Relaxed structures from a DFT study of the etch step (*O)3SiF + H(g) → (*O)2SiHF + *O• (H• breaking the Si-O back bond, from the Si side) on α-cristobalite SiO2(101) with 4.9 F per nm²

They can include metastable forms, forms that only their symmetry keeps from distorting, and reference structures, such as a clean host or a free molecule. Many lattices were held, and may come from another functional. Learned potentials proposed many of the starting structures, and made any amorphous part.

A slab (8 F, 9 H, 56 O and 32 Si atoms, net moment 1 μB), relaxed in r2SCAN+rVV10 with the first 40 atoms held:
105
Lattice="12.8567 0 0 -2.0524 12.6918 0 0 0 22.5" pbc="T T F"
H 7.08 2.814 6
H 3.353 5.987 6
H -0.375 9.16 6
H 8.755 12.333 6
H 1.73 0.184 6.474
H 10.859 3.357 6.474
H 7.132 6.53 6.474
H 3.405 9.703 6.474
O 5.86 1.102 7.332
O 2.133 4.275 7.332
O 11.262 7.448 7.332
O 7.535 10.621 7.332
Si 6.589 2.542 7.355
Si 2.862 5.715 7.355
Si -0.866 8.888 7.355
Si 8.264 12.061 7.355
Si 2.254 0.295 7.843
O 9.267 0.518 7.774
Si 11.383 3.467 7.843
O 5.539 3.691 7.774
Si 7.656 6.64 7.843
O 1.812 6.864 7.774
Si 3.929 9.813 7.843
O 10.941 10.037 7.774
O 0 2.816 7.898
O 9.129 5.989 7.898
O 5.402 9.162 7.898
O 1.675 12.335 7.898
Si 5.232 0.017 8.345
O 2.383 1.84 8.29
Si 1.505 3.19 8.345
O 11.512 5.013 8.29
Si 10.634 6.363 8.345
O 7.785 8.186 8.29
Si 6.907 9.536 8.345
O 4.058 11.358 8.29
O 7.806 2.577 8.414
O 4.078 5.75 8.414
O 0.351 8.923 8.414
O 9.481 12.096 8.414
Si 9.104 1.719 8.846
Si 5.376 4.891 8.845
Si 1.65 8.065 8.846
Si 10.778 11.238 8.845
O 10.409 2.674 8.867
O 6.681 5.847 8.867
O 2.954 9.02 8.867
O -0.773 12.192 8.868
O 5.265 0.649 9.832
O 1.537 3.821 9.833
O 10.667 6.995 9.833
O 6.938 10.166 9.834
O 8.901 1.125 10.331
O 5.172 4.29 10.327
O 1.453 7.47 10.333
O 10.569 10.646 10.33
Si 4.706 0.38 11.322
O 0.233 2.117 11.316
Si 0.978 3.551 11.322
O 9.354 5.293 11.311
Si 10.106 6.724 11.321
O 5.628 8.471 11.327
Si 6.381 9.901 11.324
O 1.909 11.638 11.318
O 3.663 1.543 11.724
O -0.065 4.712 11.725
O 9.065 7.888 11.724
O 5.343 11.068 11.726
Si 9.512 1.288 11.821
Si 5.784 4.453 11.816
Si 2.056 7.632 11.826
Si -1.674 10.803 11.819
O 10.98 0.621 11.892
O 7.252 3.787 11.889
O 3.526 6.971 11.908
O -0.205 10.138 11.877
O 9.662 2.844 12.226
O 5.935 6.011 12.214
O 2.199 9.189 12.233
O -1.524 12.357 12.232
Si 12.489 0.999 12.307
Si 8.76 4.172 12.303
Si 5.039 7.341 12.312
Si 1.3 10.52 12.304
O 5.917 0.421 12.387
O 2.189 3.59 12.388
O 11.315 6.758 12.388
O 7.595 9.939 12.387
O 8.525 0.525 12.838
Si 3.498 2.743 12.793
O 4.796 3.692 12.834
Si -0.232 5.913 12.794
O 1.066 6.863 12.836
Si 8.901 9.088 12.794
O 10.201 10.034 12.837
Si 5.175 12.268 12.794
F 12.53 1.564 13.775
F 8.799 4.738 13.771
F 5.104 7.885 13.787
F 1.321 11.091 13.77
F 3.296 2.148 14.229
F -0.434 5.317 14.23
F 8.695 8.492 14.229
F 4.968 11.674 14.231
H 3.227 9.481 15.048

A slab (8 F, 9 H, 56 O and 32 Si atoms, net moment 1 μB), relaxed in r2SCAN+rVV10 with the first 40 atoms held:
105
Lattice="12.8567 0 0 -2.0524 12.6918 0 0 0 22.5" pbc="T T F"
H 7.08 2.814 6
H 3.353 5.987 6
H -0.375 9.16 6
H 8.755 12.333 6
H 1.73 0.184 6.474
H 10.859 3.357 6.474
H 7.132 6.53 6.474
H 3.405 9.703 6.474
O 5.86 1.102 7.332
O 2.133 4.275 7.332
O 11.262 7.448 7.332
O 7.535 10.621 7.332
Si 6.589 2.542 7.355
Si 2.862 5.715 7.355
Si -0.866 8.888 7.355
Si 8.264 12.061 7.355
Si 2.254 0.295 7.843
O 9.267 0.518 7.774
Si 11.383 3.467 7.843
O 5.539 3.691 7.774
Si 7.656 6.64 7.843
O 1.812 6.864 7.774
Si 3.929 9.813 7.843
O 10.941 10.037 7.774
O 0 2.816 7.898
O 9.129 5.989 7.898
O 5.402 9.162 7.898
O 1.675 12.335 7.898
Si 5.232 0.017 8.345
O 2.383 1.84 8.29
Si 1.505 3.19 8.345
O 11.512 5.013 8.29
Si 10.634 6.363 8.345
O 7.785 8.186 8.29
Si 6.907 9.536 8.345
O 4.058 11.358 8.29
O 7.806 2.577 8.414
O 4.078 5.75 8.414
O 0.351 8.923 8.414
O 9.481 12.096 8.414
Si 9.104 1.719 8.845
Si 5.376 4.892 8.845
Si 1.65 8.065 8.846
Si 10.778 11.238 8.845
O 10.408 2.674 8.867
O 6.681 5.846 8.868
O 2.954 9.02 8.867
O -0.773 12.192 8.868
O 5.264 0.648 9.833
O 1.536 3.82 9.833
O 10.664 6.993 9.834
O 6.938 10.167 9.833
O 8.899 1.125 10.33
O 5.169 4.294 10.328
O 1.452 7.47 10.333
O 10.571 10.643 10.329
Si 4.701 0.373 11.32
O 0.23 2.115 11.316
Si 0.977 3.548 11.322
O 9.362 5.284 11.316
Si 10.105 6.72 11.323
O 5.634 8.456 11.308
Si 6.377 9.891 11.32
O 1.9 11.633 11.308
O 3.658 1.535 11.726
O -0.065 4.711 11.726
O 9.06 7.879 11.729
O 5.331 11.05 11.725
Si 9.506 1.279 11.822
Si 5.781 4.45 11.817
Si 2.055 7.631 11.826
Si -1.677 10.8 11.82
O 10.977 0.617 11.891
O 7.251 3.786 11.883
O 3.525 6.969 11.906
O -0.208 10.136 11.888
O 9.654 2.834 12.236
O 5.93 6.005 12.226
O 2.198 9.187 12.233
O -1.528 12.355 12.232
Si 12.485 0.996 12.307
Si 8.757 4.166 12.305
Si 5.039 7.341 12.307
Si 1.299 10.518 12.304
O 5.911 0.406 12.388
O 2.189 3.586 12.386
O 11.317 6.759 12.387
O 7.587 9.929 12.387
O 8.519 0.508 12.832
Si 3.495 2.737 12.793
O 4.796 3.682 12.833
Si -0.232 5.912 12.794
O 1.067 6.86 12.836
Si 8.895 9.082 12.794
O 10.194 10.03 12.833
Si 5.168 12.252 12.793
F 12.524 1.562 13.774
F 8.789 4.734 13.772
F 5.102 7.908 13.773
F 1.335 11.096 13.768
F 3.29 2.145 14.23
F -0.437 5.315 14.229
F 8.691 8.49 14.231
F 4.966 11.656 14.229
H 2.838 9.024 15.24

A slab (8 F, 9 H, 56 O and 32 Si atoms, net moment 1 μB), relaxed in r2SCAN+rVV10 with the first 40 atoms held:
105
Lattice="12.8567 0 0 -2.0524 12.6918 0 0 0 22.5" pbc="T T F"
H 7.08 2.814 6
H 3.353 5.987 6
H -0.375 9.16 6
H 8.755 12.333 6
H 1.73 0.184 6.474
H 10.859 3.357 6.474
H 7.132 6.53 6.474
H 3.405 9.703 6.474
O 5.86 1.102 7.332
O 2.133 4.275 7.332
O 11.262 7.448 7.332
O 7.535 10.621 7.332
Si 6.589 2.542 7.355
Si 2.862 5.715 7.355
Si -0.866 8.888 7.355
Si 8.264 12.061 7.355
Si 2.254 0.294 7.843
O 9.266 0.518 7.774
Si 11.383 3.467 7.843
O 5.539 3.691 7.774
Si 7.656 6.64 7.843
O 1.812 6.864 7.774
Si 3.929 9.813 7.843
O 10.942 10.037 7.774
O 0 2.816 7.898
O 9.129 5.989 7.898
O 5.402 9.162 7.898
O 1.675 12.335 7.898
Si 5.232 0.017 8.345
O 2.383 1.84 8.29
Si 1.505 3.19 8.345
O 11.512 5.013 8.29
Si 10.634 6.363 8.345
O 7.785 8.186 8.29
Si 6.907 9.536 8.345
O 4.058 11.358 8.29
O 7.806 2.577 8.414
O 4.078 5.75 8.414
O 0.351 8.923 8.414
O 9.48 12.096 8.414
Si 9.103 1.719 8.844
Si 5.377 4.892 8.844
Si 1.649 8.065 8.845
Si 10.78 11.239 8.845
O 10.408 2.674 8.868
O 6.68 5.849 8.868
O 2.956 9.017 8.868
O -0.773 12.194 8.868
O 5.279 0.643 9.835
O 1.527 3.816 9.836
O 10.649 6.975 9.842
O 6.955 10.157 9.839
O 8.89 1.112 10.318
O 5.165 4.302 10.328
O 1.438 7.475 10.331
O 10.589 10.643 10.33
Si 4.713 0.435 11.33
O 0.17 2.127 11.303
Si 0.937 3.55 11.315
O 9.347 5.264 11.342
Si 10.084 6.704 11.33
O 5.612 8.447 11.32
Si 6.382 9.87 11.319
O 1.974 11.666 11.4
O 3.591 1.569 11.629
O -0.096 4.728 11.703
O 9.042 7.874 11.728
O 5.179 10.919 11.736
Si 9.471 1.238 11.818
Si 5.753 4.449 11.827
Si 2.035 7.632 11.825
Si -1.661 10.816 11.82
O 10.947 0.591 11.896
O 7.22 3.786 11.905
O 3.5 6.957 11.904
O -0.177 10.188 11.899
O 5.905 6.004 12.249
O 2.202 9.184 12.238
O -1.543 12.373 12.233
Si 12.449 1.001 12.301
O 9.598 2.791 12.259
Si 8.731 4.145 12.33
Si 5.005 7.33 12.324
Si 1.334 10.534 12.343
O 5.868 0.649 12.418
O 2.127 3.58 12.405
O 11.291 6.761 12.401
O 7.591 9.943 12.376
O 8.491 0.393 12.778
Si 3.45 2.727 12.75
O 4.739 3.687 12.816
Si -0.253 5.913 12.789
O 1.041 6.868 12.834
Si 8.902 9.092 12.783
O 10.21 10.025 12.82
Si 7.041 0.47 13.508
F 12.486 1.575 13.766
F 8.78 4.715 13.794
F 5.05 7.911 13.784
F 1.358 11.047 13.831
F 3.28 2.07 14.166
F -0.443 5.301 14.22
F 8.691 8.515 14.226
F 7.048 1.806 14.363
H 4.785 12.022 14.391
